Relaxed crystal structures

Nb4Cr3Cu3 (P4/mmm), relaxed in r2SCAN:
{"group": "P4/mmm", "cell": {"a": 2.8, "c": 19.692}, "sites": [["Nb", "2g", 0, 0, 0.1735], ["Nb", "2h", 0.5, 0.5, 0.4054], ["Cr", "1a", 0, 0, 0], ["Cr", "2h", 0.5, 0.5, 0.0744], ["Cu", "1b", 0, 0, 0.5], ["Cu", "2h", 0.5, 0.5, 0.2737]]}

Nb4Cr3Cu3 (P-3m1), relaxed in r2SCAN:
{"group": "P-3m1", "cell": {"a": 4.323, "c": 72.833}, "sites": [["Cr", "2d", "1/3", "2/3", 0.0058], ["Cr", "2c", 0, 0, 0.0175], ["Cr", "2d", "2/3", "1/3", 0.0291], ["Cr", "2d", "1/3", "2/3", 0.0407], ["Cr", "2c", 0, 0, 0.0524], ["Cr", "2d", "2/3", "1/3", 0.064], ["Cr", "2d", "1/3", "2/3", 0.0757], ["Cr", "2c", 0, 0, 0.0874], ["Cr", "2d", "2/3", "1/3", 0.0986], ["Cr", "2d", "1/3", "2/3", 0.1105], ["Cr", "2c", 0, 0, 0.1227], ["Cr", "2d", "2/3", "1/3", 0.1321], ["Nb", "2d", "1/3", "2/3", 0.1492], ["Cu", "2c", 0, 0, 0.1645], ["Cu", "2d", "2/3", "1/3", 0.1677], ["Nb", "2d", "1/3", "2/3", 0.1846], ["Cu", "2c", 0, 0, 0.2016], ["Cu", "2d", "2/3", "1/3", 0.2022], ["Nb", "2d", "1/3", "2/3", 0.2194], ["Cu", "2c", 0, 0, 0.2371], ["Cu", "2d", "2/3", "1/3", 0.2372], ["Nb", "2d", "1/3", "2/3", 0.2547], ["Cu", "2c", 0, 0, 0.2725], ["Cu", "2d", "2/3", "1/3", 0.2722], ["Nb", "2d", "1/3", "2/3", 0.2899], ["Cu", "2c", 0, 0, 0.3087], ["Cu", "2d", "2/3", "1/3", 0.3067], ["Nb", "2d", "1/3", "2/3", 0.3249], ["Cu", "2c", 0, 0, 0.3479], ["Cu", "2d", "2/3", "1/3", 0.3406], ["Nb", "2d", "1/3", "2/3", 0.3619], ["Nb", "2d", "2/3", "1/3", 0.3772], ["Nb", "2c", 0, 0, 0.39], ["Nb", "2d", "1/3", "2/3", 0.4056], ["Nb", "2d", "2/3", "1/3", 0.4197], ["Nb", "2c", 0, 0, 0.4341], ["Nb", "2d", "1/3", "2/3", 0.4493], ["Nb", "2d", "2/3", "1/3", 0.4633], ["Nb", "2c", 0, 0, 0.4781], ["Nb", "2d", "1/3", "2/3", 0.493]]}

Nb4Cr3Cu3 (Cm), relaxed in r2SCAN:
{"group": "Cm", "cell": {"a": 5.017, "b": 8.483, "c": 54.888, "beta": 90.32}, "sites": [["Cu", "2a", 0.5, 0, 0], ["Cu", "4b", 0.2507, 0.2494, 0.002], ["Nb", "2a", 0.0003, 0, 0.0238], ["Nb", "4b", 0.0025, 0.335, 0.0466], ["Nb", "2a", 0.0034, 0, 0.0677], ["Cu", "2a", 0.5045, 0, 0.092], ["Cu", "4b", 0.2547, 0.2499, 0.092], ["Nb", "2a", 0.0054, 0, 0.1156], ["Nb", "4b", 0.0078, 0.3351, 0.1376], ["Nb", "2a", 0.0095, 0, 0.1593], ["Cu", "2a", 0.5108, 0, 0.1832], ["Cu", "4b", 0.2608, 0.25, 0.1832], ["Nb", "2a", 0.0122, 0, 0.2069], ["Nb", "4b", 0.0136, 0.3352, 0.2289], ["Nb", "2a", 0.0149, 0, 0.2507], ["Cu", "2a", 0.5163, 0, 0.2746], ["Cu", "4b", 0.2663, 0.25, 0.2745], ["Nb", "2a", 0.0178, 0, 0.2983], ["Nb", "4b", 0.019, 0.3352, 0.3202], ["Nb", "2a", 0.0202, 0, 0.3422], ["Cu", "2a", 0.5216, 0, 0.3659], ["Cu", "4b", 0.2717, 0.25, 0.3659], ["Nb", "2a", 0.023, 0, 0.3896], ["Nb", "4b", 0.0244, 0.3351, 0.4115], ["Nb", "2a", 0.0258, 0, 0.4335], ["Cu", "2a", 0.5272, 0, 0.4572], ["Cu", "4b", 0.2772, 0.25, 0.4572], ["Nb", "2a", 0.0286, 0, 0.4811], ["Nb", "4b", 0.0301, 0.3352, 0.5029], ["Nb", "2a", 0.0321, 0, 0.5247], ["Cu", "2a", 0.5331, 0, 0.5486], ["Cu", "4b", 0.2831, 0.2501, 0.5486], ["Nb", "2a", 0.0341, 0, 0.5725], ["Nb", "4b", 0.0354, 0.3343, 0.5941], ["Nb", "2a", 0.0375, 0, 0.6163], ["Cu", "2a", 0.5354, 0, 0.6404], ["Cu", "4b", 0.287, 0.251, 0.6391], ["Nb", "2a", 0.0365, 0, 0.6632], ["Cr", "4b", 0.0323, 0.279, 0.6826], ["Cr", "2a", 0.3538, 0, 0.7065], ["Cr", "2a", 0.8629, 0, 0.7084], ["Cr", "4b", 0.693, 0.2492, 0.7283], ["Cr", "2a", 0.0256, 0, 0.7509], ["Cr", "2a", 0.5237, 0, 0.7509], ["Cr", "4b", 0.3595, 0.25, 0.7728], ["Cr", "2a", 0.6932, 0, 0.795], ["Cr", "2a", 1.1931, 0, 0.795], ["Cr", "4b", 0.0273, 0.2499, 0.8171], ["Cr", "2a", 0.3617, 0, 0.8391], ["Cr", "2a", 0.8614, 0, 0.8391], ["Cr", "4b", 0.6952, 0.2501, 0.8614], ["Cr", "2a", 0.0305, 0, 0.883], ["Cr", "2a", 0.5301, 0, 0.8831], ["Cr", "4b", 0.3614, 0.2492, 0.906], ["Cr", "2a", 0.7104, 0, 0.9264], ["Cr", "2a", 0.1906, 0, 0.9262], ["Nb", "4b", 0.0048, 0.3074, 0.9574], ["Nb", "2a", -0.0014, 0, 0.9742]]}

Nb4Cr3Cu3 (P4/nmm), relaxed in r2SCAN:
{"group": "P4/nmm", "origin": 2, "cell": {"a": 2.829, "c": 72.922}, "sites": [["Nb", "2c", 0.25, 0.25, 0.016], ["Nb", "2c", 0.25, 0.25, 0.0687], ["Nb", "2c", 0.25, 0.25, 0.1855], ["Nb", "2c", 0.25, 0.25, 0.2894], ["Nb", "2c", 0.25, 0.25, 0.6379], ["Nb", "2c", 0.25, 0.25, 0.7425], ["Nb", "2c", 0.25, 0.25, 0.8465], ["Nb", "2c", 0.25, 0.25, 0.8992], ["Cr", "2c", 0.25, 0.25, 0.3884], ["Cr", "2c", 0.25, 0.25, 0.4287], ["Cr", "2c", 0.25, 0.25, 0.4694], ["Cr", "2c", 0.25, 0.25, 0.5102], ["Cr", "2c", 0.25, 0.25, 0.551], ["Cr", "2c", 0.25, 0.25, 0.5921], ["Cu", "2c", 0.25, 0.25, 0.1272], ["Cu", "2c", 0.25, 0.25, 0.2314], ["Cu", "2c", 0.25, 0.25, 0.3355], ["Cu", "2c", 0.25, 0.25, 0.6845], ["Cu", "2c", 0.25, 0.25, 0.7884], ["Cu", "2c", 0.25, 0.25, 0.9576]]}
